Relaxed structures: P21/c Pb2O3(100) on R3m BaTiO3(11-20)

1 cell of Pb2O3(100) on 2 of BaTiO3(11-20), with [010] along [1-102]; the film is strained by +2.3% and +0.1% in the plane and −0.9% along its normal. The learned potential PET-MAD placed the film on the substrate, for up to three pairs of terminations. DFT then relaxed up to 6 Å on each side of the interface, with the rest of the substrate held and the rest of the film rigid, and the same atoms of each slab alone.

The interface (14 Ba, 90 O, 32 Pb and 14 Ti atoms), relaxed in r2SCAN+rVV10:
150
Lattice="0.0153 5.6645 0 -8.0031 0 0 0 0 60.48" pbc="T T F"
O -6.028 4.232 6.787
O -2.026 4.232 6.787
Ba -4.006 5.642 7.819
Ba -0.004 5.642 7.819
O -4.043 2.667 7.962
O -0.041 2.667 7.962
Ti -5.999 3.031 8.042
Ti -1.997 3.031 8.042
O -6.046 1.244 9.303
O -2.044 1.244 9.303
O -6.033 4.158 9.453
O -2.031 4.158 9.453
Ti -5.945 0.079 10.761
Ti -1.943 0.079 10.761
Ba -3.997 2.823 10.817
Ba 0.005 2.823 10.817
O -4.062 5.612 10.764
O -0.061 5.612 10.764
O -6.042 1.338 12.182
O -2.04 1.338 12.182
O -6.034 4.17 12.217
O -2.033 4.17 12.217
O -4.062 2.771 13.613
O -0.06 2.771 13.613
Ti -5.956 2.886 13.613
Ti -1.955 2.886 13.613
Ba -3.989 5.661 13.613
Ba 0.013 5.661 13.613
O -6.042 1.338 15.044
O -2.04 1.338 15.044
O -6.034 4.17 15.009
O -2.033 4.17 15.009
Ti -5.964 0.054 16.44
Ti -1.962 0.054 16.44
Ba -3.997 2.829 16.44
Ba 0.005 2.829 16.44
O -4.054 5.604 16.44
O -0.053 5.604 16.44
O -6.042 1.338 17.835
O -2.04 1.338 17.835
O -6.034 4.17 17.871
O -2.033 4.17 17.871
O -4.062 2.771 19.266
O -0.06 2.771 19.266
Ti -5.956 2.886 19.266
Ti -1.955 2.886 19.266
Ba -3.989 5.661 19.266
Ba 0.013 5.661 19.266
O -6.037 4.161 20.641
O -2.031 4.163 20.642
O -6.043 1.346 20.744
O -2.042 1.349 20.744
Ba -7.991 2.807 22.037
Ba -3.994 2.806 22.047
Ti -5.924 0.056 22.137
Ti -1.936 0.055 22.133
O -4.068 5.596 22.091
O -0.074 5.606 22.111
O -6.027 4.126 23.407
O -2.026 4.137 23.41
O -6.041 1.196 23.627
O -2.075 1.193 23.634
Ti -5.975 2.936 24.743
Ti -1.968 2.924 24.724
O -0.041 2.633 24.834
O -4.066 2.651 24.874
Ba -0.028 5.633 25.221
Ba -4.032 5.631 25.344
O -6.08 4.034 26.137
O -2.043 3.936 26.155
O -4.624 1.012 27.745
O -0.403 5.516 27.838
Pb -3.878 3.145 27.908
Pb -7.811 3.339 27.893
O -1.923 2.334 29.047
O -5.883 4.106 29.088
Pb -5.034 0.369 29.711
Pb -1.012 0.447 29.728
O -2.989 5.036 29.921
O -6.985 1.431 30.006
O -4.332 2.24 30.729
O -0.338 4.209 30.716
Pb -2.316 3.216 30.983
Pb -6.306 3.262 31.01
O -1.502 1.293 31.692
O -5.466 5.174 31.704
O -6.648 2.555 32.937
O -2.608 3.921 32.94
Pb -7.269 0.355 33.085
Pb -3.264 0.449 33.092
Pb -4.989 3.193 34.579
Pb -0.985 3.289 34.588
O -1.604 1.086 34.731
O -5.626 5.387 34.73
O -6.751 2.31 35.947
O -2.791 4.167 35.943
Pb -5.933 0.426 36.7
Pb -1.938 0.381 36.696
O -3.932 1.424 36.845
O -7.923 5.048 36.834
O -1.291 2.22 37.722
O -5.291 4.258 37.729
Pb -7.293 3.216 37.864
Pb -3.287 3.264 37.87
O -6.474 1.331 38.62
O -2.418 5.143 38.625
O -3.621 2.555 39.832
O -7.584 3.921 39.835
Pb -4.242 0.355 39.98
Pb -0.236 0.449 39.987
Pb -1.961 3.193 41.474
Pb -5.961 3.289 41.483
O -6.579 1.086 41.626
O -2.599 5.387 41.625
O -3.723 2.31 42.842
O -7.767 4.167 42.838
Pb -6.913 0.381 43.591
Pb -2.906 0.426 43.595
O -0.905 1.424 43.74
O -4.895 5.048 43.729
O -6.267 2.22 44.617
O -2.263 4.258 44.624
Pb -4.265 3.216 44.759
Pb -0.259 3.264 44.765
O -3.447 1.331 45.515
O -7.394 5.143 45.52
O -0.593 2.555 46.727
O -4.556 3.921 46.73
Pb -5.212 0.449 46.882
Pb -1.214 0.355 46.875
Pb -6.937 3.193 48.369
Pb -2.933 3.289 48.378
O -3.552 1.086 48.521
O -7.574 5.387 48.52
O -0.689 2.391 49.83
O -4.7 4.106 49.825
Pb -7.937 0.441 50.469
Pb -3.938 0.384 50.47
O -5.912 1.441 50.549
O -1.901 5.053 50.576
O -3.188 2.114 51.604
O -7.182 4.378 51.612
Pb -5.193 3.231 51.753
Pb -1.188 3.259 51.761
O -0.443 1.255 52.467
O -4.443 5.235 52.468
O -5.649 2.369 53.538
O -1.649 4.109 53.55
Pb -6.536 0.388 53.645
Pb -2.541 0.431 53.639

The strained slab of P21/c Pb2O3(100) alone (48 O and 32 Pb atoms), relaxed in r2SCAN+rVV10:
80
Lattice="0.0153 5.6645 0 -8.0031 0 0 0 0 40.32" pbc="T T F"
Pb -7.648 3.168 7.291
Pb -3.65 3.275 7.286
O -4.52 1.283 7.374
O -0.507 5.164 7.366
O -1.737 2.375 8.435
O -5.73 4.07 8.439
Pb -4.989 0.411 9.143
Pb -0.989 0.369 9.136
O -6.994 1.53 9.281
O -2.982 4.913 9.275
O -4.271 2.212 10.331
O -0.265 4.23 10.31
Pb -2.239 3.186 10.427
Pb -6.241 3.262 10.429
O -1.497 1.228 11.065
O -5.474 5.214 11.07
O -6.63 2.548 12.367
O -2.591 3.913 12.369
Pb -7.251 0.348 12.514
Pb -3.246 0.441 12.521
Pb -4.971 3.186 14.009
Pb -0.968 3.282 14.017
O -1.586 1.078 14.16
O -5.609 5.379 14.159
O -6.733 2.303 15.376
O -2.774 4.16 15.372
Pb -5.915 0.418 16.13
Pb -1.92 0.374 16.125
O -3.915 1.417 16.274
O -7.905 5.04 16.264
O -1.273 2.213 17.151
O -5.273 4.25 17.159
Pb -7.275 3.208 17.293
Pb -3.269 3.257 17.299
O -6.457 1.323 18.049
O -2.4 5.136 18.055
O -3.603 2.548 19.262
O -7.566 3.913 19.264
Pb -4.224 0.348 19.409
Pb -0.218 0.441 19.416
Pb -1.944 3.186 20.904
Pb -5.943 3.282 20.912
O -6.562 1.078 21.055
O -2.581 5.379 21.054
O -3.706 2.303 22.271
O -7.749 4.16 22.267
Pb -6.896 0.374 23.02
Pb -2.888 0.418 23.025
O -0.887 1.417 23.169
O -4.878 5.04 23.159
O -6.249 2.213 24.046
O -2.246 4.25 24.054
Pb -4.248 3.208 24.188
Pb -0.242 3.257 24.194
O -3.429 1.323 24.944
O -7.376 5.136 24.95
O -0.576 2.548 26.157
O -4.539 3.913 26.159
Pb -1.196 0.348 26.304
Pb -5.194 0.441 26.311
Pb -6.919 3.186 27.799
Pb -2.916 3.282 27.807
O -7.557 5.379 27.949
O -3.534 1.078 27.95
O -0.671 2.384 29.259
O -4.683 4.099 29.255
Pb -7.919 0.433 29.899
Pb -3.92 0.376 29.899
O -5.894 1.433 29.978
O -1.883 5.046 30.006
O -3.171 2.107 31.034
O -7.165 4.371 31.042
Pb -5.175 3.224 31.183
Pb -1.171 3.252 31.191
O -0.425 1.248 31.897
O -4.426 5.228 31.897
O -5.631 2.361 32.967
O -1.631 4.102 32.979
Pb -6.518 0.381 33.074
Pb -2.524 0.423 33.068
